Relaxed point defects in AgCuGa2O4 (P-6m2)

Each is one defect in a periodic cell, named by the atoms that it adds and removes. Nearby atoms may have rearranged, and its site needn't be the most stable one. Unless it was free, the lattice is the bulk crystal's, which may come from another functional.

One interstitial F atom (Ag12Cu12FGa24O48, charge -1), relaxed in r2SCAN:
97
Lattice="8.9266 5.1538 0 0 10.3076 0 0 0 11.9235" pbc="T T T"
Ag 4.395 2.54 0.009
Ag 1.484 3.006 0.008
Ag 8.553 4.943 0.008
Ag 5.837 5.103 0.011
Ag 2.992 5.273 0.011
Ag 4.561 7.654 0.01
Ag 7.504 7.693 0.009
Ag 1.485 7.808 0.009
Ag 3.363 10.083 0.008
Ag 6.071 10.263 0.01
Ag 8.914 10.432 0.01
F 1.5 11.16 0.027
Ag 7.344 12.812 0.01
O 1.488 2.633 2.149
O 4.454 2.573 2.11
O 5.934 5.147 2.115
O 8.878 5.126 2.149
O 2.978 5.172 2.114
O 1.487 7.741 2.109
O 4.477 7.72 2.114
O 7.446 7.726 2.109
O 5.969 10.302 2.115
O 8.924 10.326 2.114
O 7.424 12.874 2.113
O 3.025 10.28 2.152
Ga 1.488 0.858 3.016
Ga 0.012 3.436 3.129
Ga 2.965 3.436 3.129
Ga 5.938 3.428 3.108
Ga 1.488 6.029 3.108
Ga 4.464 6.014 3.121
Ga 7.444 6.003 3.129
Ga 2.982 8.599 3.129
Ga 5.964 8.582 3.108
Ga 4.459 11.157 3.129
Ga 7.439 11.167 3.121
Ga 8.921 13.752 3.129
O 0.008 1.713 4.123
O 2.97 1.714 4.123
O 1.489 4.335 4.135
O 4.453 4.293 4.124
O 2.98 6.882 4.125
O 5.961 6.863 4.125
O 4.501 9.428 4.135
O 7.451 9.445 4.124
O 1.488 9.456 4.123
O 5.945 12.017 4.125
O 8.924 12.036 4.125
O 7.405 14.582 4.135
Cu 0.032 1.698 5.97
Cu 2.941 1.701 5.969
Cu 4.455 4.291 5.971
Cu 7.391 4.267 5.97
Cu 1.487 4.351 5.97
Cu 0 6.881 5.972
Cu 2.972 6.88 5.971
Cu 5.958 6.871 5.972
Cu 4.511 9.421 5.97
Cu 7.442 9.443 5.971
Cu 1.485 9.487 5.969
Cu 5.942 12.024 5.971
O 0.003 1.715 7.818
O 2.967 1.716 7.815
O 1.485 4.335 7.806
O 4.451 4.294 7.818
O 7.402 4.275 7.806
O 2.975 6.882 7.818
O 5.956 6.865 7.819
O 4.495 9.429 7.805
O 7.446 9.447 7.819
O 1.484 9.456 7.816
O 5.942 12.019 7.818
O 8.921 12.036 7.818
Ga 0.008 3.438 8.812
Ga 2.961 3.438 8.811
Ga 5.937 3.43 8.836
Ga 1.485 6.026 8.836
Ga 4.46 6.014 8.821
Ga 7.44 6.003 8.813
Ga 2.978 8.6 8.811
Ga 5.958 8.585 8.837
Ga 4.455 11.157 8.811
Ga 7.436 11.167 8.822
Ga 8.917 13.753 8.812
Ga 1.486 0.859 8.92
O 1.484 2.631 9.792
O 4.451 2.573 9.83
O 5.93 5.148 9.83
O 8.877 5.129 9.792
O 2.975 5.172 9.83
O 1.484 7.741 9.83
O 4.472 7.72 9.828
O 7.443 7.727 9.832
O 3.019 10.281 9.789
O 5.964 10.303 9.829
O 8.92 10.326 9.829
O 7.422 12.874 9.83

One interstitial F atom (Ag12Cu12FGa24O48, charge +1, atomic moments summing to 2.1 μB), relaxed in r2SCAN:
97
Lattice="8.9266 5.1538 0 0 10.3076 0 0 0 11.9235" pbc="T T T"
O 1.497 2.579 2.081
O 4.457 2.573 2.086
O 0 5.16 2.087
O 2.974 5.154 2.092
O 5.943 5.162 2.083
O 8.925 5.154 2.12
O 1.483 7.723 2.083
O 4.467 7.729 2.088
O 7.428 7.731 2.083
O 2.98 10.316 2.082
O 5.949 10.308 2.092
O 7.441 12.874 2.081
Ga 1.49 0.861 3.099
Ga 2.973 3.437 3.089
Ga 5.939 3.429 3.053
Ga 1.49 6.015 3.089
Ga 4.463 6.01 3.091
Ga 7.437 6.013 3.103
Ga 2.986 8.583 3.056
Ga 5.954 8.591 3.091
Ga 8.926 8.603 3.054
Ga 4.462 11.163 3.089
Ga 7.437 11.168 3.089
Ga 8.925 13.741 3.101
O 2.976 1.718 4.112
O 0.005 1.788 4.084
O 1.489 4.298 4.108
O 4.459 4.291 4.106
O 0.001 6.871 4.113
O 2.978 6.869 4.107
O 5.952 6.871 4.113
O 1.547 9.416 4.087
O 4.466 9.448 4.107
O 7.44 9.454 4.106
O 5.948 12.022 4.109
O 7.379 14.563 4.084
Cu 0.024 1.974 5.946
F 8.91 5.157 5.946
Cu 1.707 9.334 5.947
Cu 7.219 14.457 5.946
Cu 3.006 1.737 5.952
Cu 1.456 4.264 5.951
Cu 4.499 4.267 5.951
Cu 2.967 6.912 5.952
Cu 5.912 6.893 5.952
Cu 4.421 9.439 5.951
Cu 7.48 9.433 5.951
Cu 8.925 11.986 5.952
Cu 5.958 12.068 5.951
O 2.978 1.719 7.791
O 0.004 1.787 7.81
O 1.488 4.298 7.793
O 4.46 4.29 7.795
O 0 6.868 7.79
O 2.978 6.87 7.797
O 5.949 6.873 7.789
O 1.546 9.417 7.81
O 4.466 9.447 7.795
O 7.442 9.453 7.795
O 5.948 12.023 7.794
O 7.378 14.564 7.811
Ga 1.49 0.861 8.799
Ga 0 3.445 8.848
Ga 2.973 3.437 8.812
Ga 5.942 3.431 8.849
Ga 1.49 6.015 8.813
Ga 4.464 6.008 8.811
Ga 7.437 6.012 8.794
Ga 2.984 8.585 8.847
Ga 5.955 8.591 8.811
Ga 4.463 11.162 8.812
Ga 7.437 11.167 8.812
Ga 8.924 13.74 8.798
O -0.001 -0.001 9.777
O 1.499 2.577 9.82
O 0.001 5.157 9.813
O 2.975 5.154 9.809
O 5.947 5.162 9.82
O 1.481 7.725 9.818
O 4.466 7.729 9.811
O 7.43 7.727 9.818
O 2.978 10.317 9.819
O 5.951 10.307 9.809
O 4.46 12.881 9.813
O 7.443 12.874 9.821
Ag 1.495 2.575 11.912
Ag 0.001 5.154 11.911
Ag 2.976 5.154 11.911
Ag 5.95 5.161 11.913
Ag 8.925 5.153 11.91
Ag 1.482 7.727 11.912
Ag 4.464 7.73 11.911
Ag 7.432 7.727 11.912
Ag 2.976 10.315 11.912
Ag 5.951 10.307 11.911
Ag 4.464 12.884 11.911
Ag 7.445 12.878 11.913

One interstitial F atom (Ag12Cu12FGa24O48, atomic moments summing to 1.1 μB), loosely relaxed in r2SCAN:
97
Lattice="8.9266 5.1538 0 0 10.3076 0 0 0 11.9235" pbc="T T T"
O 1.501 2.579 2.075
O 4.459 2.575 2.081
O 0 5.157 2.081
O 2.976 5.154 2.084
O 5.943 5.165 2.077
O 8.923 5.155 2.114
O 1.482 7.72 2.077
O 4.465 7.73 2.081
O 7.426 7.731 2.079
O 2.983 10.319 2.075
O 5.951 10.309 2.084
O 7.443 12.872 2.076
Ga 1.488 0.858 3.109
Ga 0.001 3.447 3.059
Ga 2.972 3.437 3.09
Ga 5.94 3.429 3.055
Ga 1.49 6.015 3.091
Ga 4.464 6.011 3.092
Ga 7.44 6.011 3.115
Ga 0 8.59 3.113
Ga 2.984 8.586 3.062
Ga 5.953 8.59 3.091
Ga 4.462 11.163 3.091
Ga 7.437 11.168 3.091
O 2.979 1.72 4.106
O 0.005 1.788 4.072
O 1.492 4.302 4.098
O 4.458 4.29 4.098
O 0 6.869 4.107
O 2.981 6.866 4.095
O 5.952 6.871 4.107
O 1.545 9.418 4.071
O 4.473 9.447 4.095
O 7.439 9.455 4.097
O 5.946 12.02 4.099
O 7.374 14.561 4.072
Cu 0.033 1.987 5.95
Cu 4.495 4.265 5.95
F 8.871 5.151 5.946
Cu 2.967 6.92 5.949
Cu 1.723 9.337 5.95
Cu 4.42 9.434 5.95
Cu 7.48 9.425 5.949
Cu 7.195 14.443 5.95
Cu 2.999 1.732 5.952
Cu 1.457 4.265 5.95
Cu 0.002 6.838 5.952
Cu 5.917 6.892 5.952
Cu 5.952 12.065 5.95
O 2.98 1.72 7.797
O 0.005 1.787 7.827
O 1.49 4.301 7.803
O 4.459 4.29 7.802
O 0 6.868 7.797
O 2.981 6.868 7.803
O 5.949 6.873 7.796
O 1.544 9.419 7.828
O 4.471 9.447 7.804
O 7.442 9.455 7.802
O 5.947 12.022 7.801
O 7.375 14.562 7.828
Ga 1.487 0.858 8.792
Ga 0.002 3.442 8.842
Ga 2.973 3.437 8.81
Ga 5.943 3.43 8.847
Ga 1.493 6.016 8.809
Ga 4.462 6.01 8.808
Ga 7.441 6.012 8.788
Ga 0.001 8.592 8.79
Ga 2.981 8.587 8.838
Ga 5.955 8.592 8.808
Ga 4.464 11.161 8.809
Ga 7.437 11.167 8.809
O 1.503 2.577 9.826
O 0.002 5.155 9.816
O 2.977 5.152 9.816
O 5.944 5.166 9.823
O 8.924 5.155 9.791
O 1.48 7.72 9.825
O 4.464 7.731 9.816
O 7.426 7.73 9.823
O 2.982 10.32 9.826
O 5.953 10.309 9.816
O 4.462 12.882 9.818
O 7.446 12.872 9.825
Ag 1.497 2.574 11.913
Ag 0.002 5.152 11.91
Ag 2.977 5.153 11.911
Ag 5.949 5.163 11.912
Ag 8.925 5.154 11.914
Ag 1.482 7.725 11.913
Ag 4.463 7.731 11.91
Ag 7.431 7.728 11.913
Ag 2.978 10.316 11.913
Ag 5.953 10.308 11.91
Ag 4.465 12.884 11.911
Ag 7.447 12.877 11.913

One interstitial Fe atom (Ag12Cu12FeGa24O48, charge +2, atomic moments summing to 3.9 μB), loosely relaxed in r2SCAN:
97
Lattice="8.9266 5.1538 0 0 10.3076 0 0 0 11.9235" pbc="T T T"
Ag 4.465 2.578 0.009
Ag 5.938 5.149 0.003
Ag 2.978 5.167 0.004
Ag 1.487 7.728 0.009
Ag 4.472 7.722 0.005
Ag 7.435 7.732 0.009
Ag 5.963 10.304 0.004
Ag 8.923 10.321 0.003
Ag 7.428 12.875 0.004
O 1.488 2.656 2.043
O 8.857 5.113 2.043
O 3.044 10.268 2.045
O 4.441 2.564 2.118
O 5.943 5.146 2.106
O 0.002 5.164 2.106
O 2.974 5.164 2.107
O 4.473 7.727 2.108
O 7.461 7.717 2.118
O 1.487 7.755 2.118
O 5.959 10.3 2.107
O 7.428 12.88 2.107
Ga 1.487 0.859 2.398
Ga 5.954 3.437 3.11
Ga 3.003 3.478 3.112
Ga 1.488 6.009 3.11
Ga 4.464 6.012 3.105
Ga 7.389 6.013 3.112
Ga 2.999 8.545 3.113
Ga 5.95 8.59 3.111
Ga 8.901 8.632 3.112
Ga 4.514 11.167 3.113
Ga 7.44 11.165 3.105
Ga 8.903 13.698 3.112
O 1.489 4.259 4.116
O 4.483 4.304 4.129
O 0.001 6.85 4.129
O 2.977 6.849 4.128
O 5.935 6.881 4.128
O 4.435 9.464 4.117
O 7.423 9.457 4.128
O 5.971 12.035 4.128
O 7.47 14.618 4.116
O 8.829 6.927 4.19
O 1.488 9.329 4.192
O 3.081 12.085 4.193
Fe 1.492 11.165 4.775
Cu 3.312 1.918 6.038
Cu 1.491 4.291 5.972
Cu 4.487 4.317 5.978
Cu 2.977 6.838 5.978
Cu 5.921 6.882 5.978
Cu 8.59 7.063 6.035
Cu 1.48 9.058 6.038
Cu 4.462 9.448 5.973
Cu 7.413 9.467 5.979
Cu 5.982 12.04 5.978
Cu 8.919 11.994 5.978
Cu 7.443 14.601 5.972
O 3.003 1.735 7.828
O 1.487 4.299 7.815
O 4.466 4.299 7.82
O 7.434 4.293 7.814
O 2.975 6.867 7.82
O 5.945 6.873 7.82
O 8.896 6.888 7.828
O 1.486 9.416 7.829
O 4.465 9.447 7.815
O 7.434 9.453 7.821
O 5.955 12.028 7.82
O 8.924 12.021 7.82
Ga 1.486 0.86 8.774
Ga 2.979 3.445 8.84
Ga 5.951 3.437 8.835
Ga 1.486 6.011 8.835
Ga 4.461 6.014 8.84
Ga 7.427 6.013 8.839
Ga 2.979 8.581 8.839
Ga 5.947 8.591 8.836
Ga 8.92 8.599 8.839
Ga 4.472 11.167 8.839
Ga 7.437 11.167 8.84
Ga 8.919 13.735 8.84
O 0.007 0.005 9.793
O 1.485 2.567 9.793
O 4.467 2.581 9.843
O 2.973 5.153 9.838
O 5.949 5.154 9.837
O 1.485 7.724 9.843
O 4.46 7.732 9.838
O 7.431 7.734 9.843
O 2.964 10.313 9.792
O 5.948 10.308 9.838
O 8.925 10.307 9.837
O 7.437 12.885 9.839
Ag 1.487 2.633 11.846
Ag 8.877 5.126 11.846
Ag 3.024 10.28 11.846

One interstitial Fe atom (Ag12Cu12FeGa24O48, charge +4, atomic moments summing to 3.9 μB), loosely relaxed in r2SCAN:
97
Lattice="8.9266 5.1538 0 0 10.3076 0 0 0 11.9235" pbc="T T T"
Fe 1.484 0.862 1.719
O 1.486 2.7 2.026
O 8.819 5.094 2.026
O 3.077 10.249 2.028
O 4.434 2.564 2.095
O 5.926 5.142 2.079
O 2.972 5.181 2.079
O 4.482 7.72 2.08
O 7.464 7.717 2.095
O 1.484 7.762 2.094
O 5.97 10.294 2.081
O 8.922 10.334 2.079
O 7.413 12.873 2.078
Ga 5.948 3.435 3.074
Ga 2.996 3.487 3.059
Ga 1.486 6.016 3.07
Ga 4.461 6.013 3.073
Ga 7.384 6.004 3.058
Ga 3.005 8.546 3.058
Ga 5.952 8.588 3.071
Ga 8.905 8.641 3.059
Ga 4.516 11.161 3.059
Ga 7.437 11.168 3.074
Ga 8.891 13.7 3.059
O 1.489 4.268 4.098
O 4.472 4.303 4.11
O 0 6.859 4.11
O 2.975 6.861 4.11
O 5.942 6.876 4.11
O 4.44 9.46 4.101
O 7.429 9.455 4.114
O 5.96 12.029 4.108
O 7.463 14.615 4.097
Ga 1.488 0.858 4.215
O 8.821 6.934 4.178
O 1.489 9.325 4.176
O 3.083 12.086 4.176
Cu 1.495 4.308 5.941
Cu 4.477 4.324 5.948
Cu 2.98 6.86 5.947
Cu 5.933 6.862 5.946
Cu 4.472 9.435 5.942
Cu 7.422 9.473 5.948
Cu 5.969 12.031 5.947
Cu 8.915 12.006 5.947
Cu 7.425 14.587 5.943
Cu 8.747 6.978 6.017
Cu 1.491 9.252 6.017
Cu 3.151 12.12 6.017
O 1.488 4.307 7.768
O 4.466 4.302 7.774
O 7.429 4.288 7.772
O 2.976 6.868 7.773
O 5.945 6.872 7.771
O 8.909 6.883 7.806
O 1.489 9.43 7.809
O 4.473 9.441 7.767
O 7.433 9.455 7.77
O 2.993 12.034 7.808
O 5.956 12.026 7.775
O 8.924 12.02 7.772
Ga 1.488 0.859 8.794
Ga 2.983 3.447 8.808
Ga 5.952 3.437 8.811
Ga 1.487 6.012 8.812
Ga 4.462 6.012 8.813
Ga 7.425 6.012 8.809
Ga 2.98 8.578 8.81
Ga 5.95 8.589 8.812
Ga 8.919 8.602 8.808
Ga 4.477 11.168 8.809
Ga 7.437 11.168 8.813
Ga 8.919 13.732 8.808
O 1.487 2.584 9.756
O 4.47 2.582 9.804
O 2.975 5.156 9.8
O 5.948 5.155 9.8
O 8.922 5.152 9.757
O 1.487 7.722 9.803
O 4.465 7.729 9.798
O 7.432 7.735 9.801
O 2.982 10.304 9.758
O 5.953 10.305 9.799
O 8.924 10.309 9.798
O 7.438 12.882 9.801
Ag 1.49 2.765 11.808
Ag 3.136 10.216 11.811
Ag 8.765 15.367 11.809
Ag 4.45 2.571 11.9
Ag 5.905 5.137 11.895
Ag 2.984 5.202 11.895
Ag 1.485 7.746 11.899
Ag 4.499 7.7 11.895
Ag 7.452 7.722 11.899
Ag 5.995 10.292 11.896
Ag 8.916 10.356 11.894
Ag 7.401 12.853 11.896

One interstitial Fe atom (Ag12Cu12FeGa24O48, atomic moments summing to 3.9 μB), loosely relaxed in r2SCAN:
97
Lattice="8.9266 5.1538 0 0 10.3076 0 0 0 11.9235" pbc="T T T"
Fe 1.488 0.86 1.94
O 1.484 2.741 1.999
O 8.785 5.076 1.999
O 3.116 10.226 2
O 4.463 2.578 2.068
O 2.978 5.169 2.08
O 5.934 5.152 2.081
O 1.486 7.73 2.069
O 4.47 7.718 2.081
O 7.436 7.731 2.067
O 5.964 10.308 2.08
O 8.92 10.323 2.081
O 7.427 12.873 2.081
Ga 5.95 3.438 3.077
Ga 2.986 3.455 3.07
Ga 1.486 6.013 3.078
Ga 4.462 6.012 3.08
Ga 7.414 6.015 3.072
Ga 2.984 8.571 3.071
Ga 5.948 8.592 3.076
Ga 8.911 8.609 3.071
Ga 4.484 11.168 3.071
Ga 7.438 11.167 3.08
Ga 8.914 13.725 3.071
O 3.062 1.771 4.089
O 1.486 4.285 4.087
O 4.473 4.304 4.095
O 7.446 4.301 4.088
O 2.977 6.858 4.096
O 5.935 6.878 4.091
O 8.83 6.927 4.098
O 1.485 9.345 4.089
O 4.454 9.454 4.088
O 7.425 9.459 4.092
O 5.963 12.031 4.096
O 8.922 12.012 4.094
Ga 1.485 0.859 4.895
Cu 1.487 4.317 5.935
Cu 4.489 4.325 5.941
Cu 7.418 4.285 5.936
Cu 2.985 6.838 5.944
Cu 5.917 6.875 5.939
Cu 4.477 9.443 5.935
Cu 7.417 9.475 5.939
Cu 5.984 12.035 5.943
Cu 8.911 11.989 5.941
Cu 3.35 1.94 5.973
Cu 8.55 7.089 5.982
Cu 1.482 9.012 5.974
O 1.489 4.307 7.778
O 4.472 4.305 7.786
O 7.429 4.288 7.779
O 2.981 6.858 7.789
O 5.94 6.874 7.784
O 8.876 6.9 7.794
O 1.488 9.387 7.79
O 4.475 9.443 7.778
O 7.432 9.457 7.785
O 5.966 12.027 7.788
O 8.923 12.013 7.785
O 3.03 12.056 7.79
Ga 1.489 0.859 8.691
Ga 2.983 3.443 8.796
Ga 5.955 3.438 8.8
Ga 1.487 6.008 8.8
Ga 4.464 6.013 8.806
Ga 7.428 6.017 8.798
Ga 2.977 8.579 8.796
Ga 5.947 8.592 8.798
Ga 8.918 8.596 8.797
Ga 4.474 11.171 8.796
Ga 7.44 11.167 8.806
Ga 8.924 13.732 8.797
O 0.007 0.005 9.726
O 1.487 2.567 9.726
O 2.965 10.314 9.723
O 4.477 2.587 9.804
O 2.977 5.15 9.8
O 5.952 5.157 9.8
O 1.486 7.713 9.805
O 4.459 7.731 9.8
O 7.422 7.741 9.805
O 5.949 10.31 9.799
O 8.924 10.304 9.8
O 7.442 12.885 9.801
Ag 1.488 2.66 11.789
Ag 8.854 5.112 11.79
Ag 3.047 10.267 11.788
Ag 2.984 5.168 11.901
Ag 5.937 5.153 11.901
Ag 1.488 7.719 11.895
Ag 4.471 7.719 11.902
Ag 7.429 7.736 11.895
Ag 5.964 10.308 11.901
Ag 8.919 10.322 11.901
Ag 4.475 12.89 11.895
Ag 7.43 12.871 11.902

One interstitial Fe atom (Ag12Cu12FeGa24O48, charge +1, atomic moments summing to 3.1 μB), loosely relaxed in r2SCAN:
97
Lattice="8.9266 5.1538 0 0 10.3076 0 0 0 11.9235" pbc="T T T"
Ag 2.978 5.163 0.007
Ag 5.944 5.153 0.006
Ag 1.489 7.729 0.01
Ag 4.47 7.725 0.007
Ag 7.436 7.732 0.005
Ag 5.96 10.305 0.007
Ag 8.923 10.314 0.006
Ag 4.464 12.884 0.01
Ag 7.432 12.877 0.007
O 4.447 2.57 2.12
O 1.49 2.668 2.053
O 5.942 5.149 2.11
O 2.974 5.167 2.111
O 1.485 7.747 2.12
O 4.469 7.728 2.112
O 7.451 7.723 2.116
O 3.049 10.264 2.059
O 5.956 10.303 2.112
O 8.926 10.317 2.11
O 7.426 12.878 2.11
O 8.849 15.413 2.053
Ga 1.482 0.862 2.405
Ga 5.952 3.438 3.111
Ga 3.002 3.48 3.115
Ga 1.485 6.009 3.111
Ga 4.464 6.015 3.105
Ga 7.395 6.017 3.114
Ga 2.992 8.548 3.116
Ga 5.947 8.591 3.109
Ga 8.9 8.625 3.114
Ga 4.507 11.172 3.116
Ga 7.436 11.163 3.105
Ga 8.901 13.697 3.115
O 1.487 4.269 4.121
O 4.484 4.312 4.13
O 7.461 4.308 4.12
O 2.977 6.848 4.13
O 5.933 6.883 4.129
O 4.436 9.464 4.121
O 7.419 9.458 4.129
O 5.971 12.035 4.131
O 8.921 11.997 4.13
O 3.095 1.799 4.197
O 8.829 6.928 4.179
O 1.477 9.301 4.198
Fe 1.525 11.142 4.776
Cu 3.318 1.936 6.038
Cu 1.49 4.301 5.972
Cu 4.489 4.326 5.979
Cu 2.98 6.836 5.978
Cu 5.921 6.882 5.976
Cu 8.603 7.058 6.025
Cu 1.467 9.039 6.039
Cu 4.463 9.448 5.972
Cu 7.413 9.467 5.976
Cu 5.984 12.039 5.978
Cu 8.911 11.988 5.979
Cu 7.434 14.596 5.972
O 3.007 1.737 7.826
O 1.488 4.303 7.813
O 4.467 4.301 7.822
O 7.432 4.29 7.813
O 2.977 6.866 7.821
O 5.944 6.873 7.818
O 8.897 6.889 7.821
O 1.486 9.411 7.827
O 4.468 9.446 7.813
O 7.435 9.454 7.818
O 5.957 12.027 7.821
O 8.923 12.019 7.821
Ga 1.486 0.86 8.767
Ga 2.979 3.445 8.839
Ga 5.952 3.437 8.836
Ga 1.487 6.011 8.836
Ga 4.463 6.014 8.842
Ga 7.429 6.013 8.834
Ga 2.979 8.582 8.838
Ga 5.948 8.591 8.833
Ga 8.921 8.598 8.834
Ga 4.471 11.167 8.838
Ga 7.437 11.167 8.842
Ga 8.92 13.736 8.839
O 0.006 0.006 9.781
O 1.485 2.568 9.781
O 4.469 2.582 9.837
O 2.974 5.154 9.836
O 5.951 5.155 9.834
O 1.486 7.723 9.838
O 4.461 7.732 9.834
O 7.43 7.735 9.832
O 2.964 10.314 9.782
O 5.948 10.308 9.834
O 8.925 10.306 9.834
O 7.438 12.885 9.836
Ag 1.488 2.619 11.846
Ag 3.017 10.283 11.849
Ag 8.89 15.439 11.847

One interstitial Fe atom (Ag12Cu12FeGa24O48, charge +3, atomic moments summing to 5 μB), loosely relaxed in r2SCAN:
97
Lattice="8.9266 5.1538 0 0 10.3076 0 0 0 11.9235" pbc="T T T"
Ag 4.466 2.579 0.009
Ag 5.937 5.15 0.005
Ag 2.977 5.167 0.005
Ag 1.486 7.727 0.01
Ag 4.471 7.719 0.005
Ag 7.433 7.732 0.01
Ag 5.964 10.304 0.005
Ag 8.921 10.321 0.005
Ag 7.428 12.875 0.005
O 1.488 2.661 2.045
O 8.854 5.111 2.045
O 3.05 10.264 2.046
O 4.442 2.565 2.121
O 5.942 5.149 2.111
O 2.972 5.165 2.111
O 4.472 7.725 2.113
O 7.459 7.718 2.125
O 1.487 7.755 2.122
O 5.96 10.3 2.113
O 8.926 10.316 2.112
O 7.428 12.88 2.11
Ga 1.489 11.166 2.354
Ga 5.954 3.437 3.103
Ga 3.004 3.479 3.108
Ga 1.487 6.01 3.103
Ga 4.463 6.011 3.097
Ga 7.39 6.012 3.108
Ga 2.999 8.545 3.108
Ga 5.949 8.59 3.101
Ga 8.902 8.63 3.107
Ga 4.514 11.169 3.108
Ga 7.439 11.168 3.098
Ga 8.903 13.698 3.108
O 1.489 4.26 4.124
O 4.484 4.306 4.135
O 0.001 6.848 4.137
O 2.977 6.849 4.139
O 5.933 6.881 4.14
O 4.438 9.463 4.125
O 7.422 9.457 4.141
O 5.972 12.035 4.137
O 7.469 14.618 4.122
O 8.823 6.931 4.199
O 1.49 9.324 4.197
O 3.085 12.087 4.197
Fe 1.492 11.166 4.734
Cu 3.3 1.912 6.039
Cu 1.495 4.294 5.974
Cu 4.487 4.315 5.979
Cu 2.975 6.841 5.98
Cu 5.922 6.874 5.981
Cu 8.603 7.054 6.041
Cu 1.479 9.074 6.039
Cu 4.467 9.45 5.974
Cu 7.419 9.465 5.981
Cu 5.981 12.045 5.979
Cu 8.916 11.997 5.979
Cu 7.439 14.598 5.973
O 3.005 1.736 7.826
O 1.485 4.3 7.808
O 4.466 4.3 7.813
O 7.433 4.293 7.809
O 2.975 6.866 7.813
O 5.942 6.874 7.812
O 8.894 6.89 7.828
O 1.486 9.413 7.826
O 4.468 9.445 7.807
O 7.432 9.452 7.812
O 5.956 12.028 7.814
O 8.922 12.019 7.813
Ga 1.487 0.859 8.778
Ga 2.98 3.444 8.845
Ga 5.952 3.439 8.842
Ga 1.485 6.01 8.844
Ga 4.46 6.011 8.849
Ga 7.429 6.012 8.847
Ga 2.977 8.582 8.846
Ga 5.945 8.592 8.847
Ga 8.921 8.596 8.848
Ga 4.471 11.169 8.845
Ga 7.437 11.169 8.85
Ga 8.92 13.735 8.845
O 0.008 0.005 9.79
O 1.487 2.567 9.79
O 4.47 2.582 9.84
O 2.972 5.153 9.835
O 5.95 5.156 9.835
O 1.486 7.721 9.84
O 4.459 7.73 9.833
O 7.427 7.736 9.839
O 2.966 10.313 9.79
O 5.949 10.309 9.833
O 8.923 10.305 9.834
O 7.438 12.887 9.835
Ag 1.487 2.636 11.844
Ag 8.875 5.124 11.844
Ag 3.03 10.276 11.844
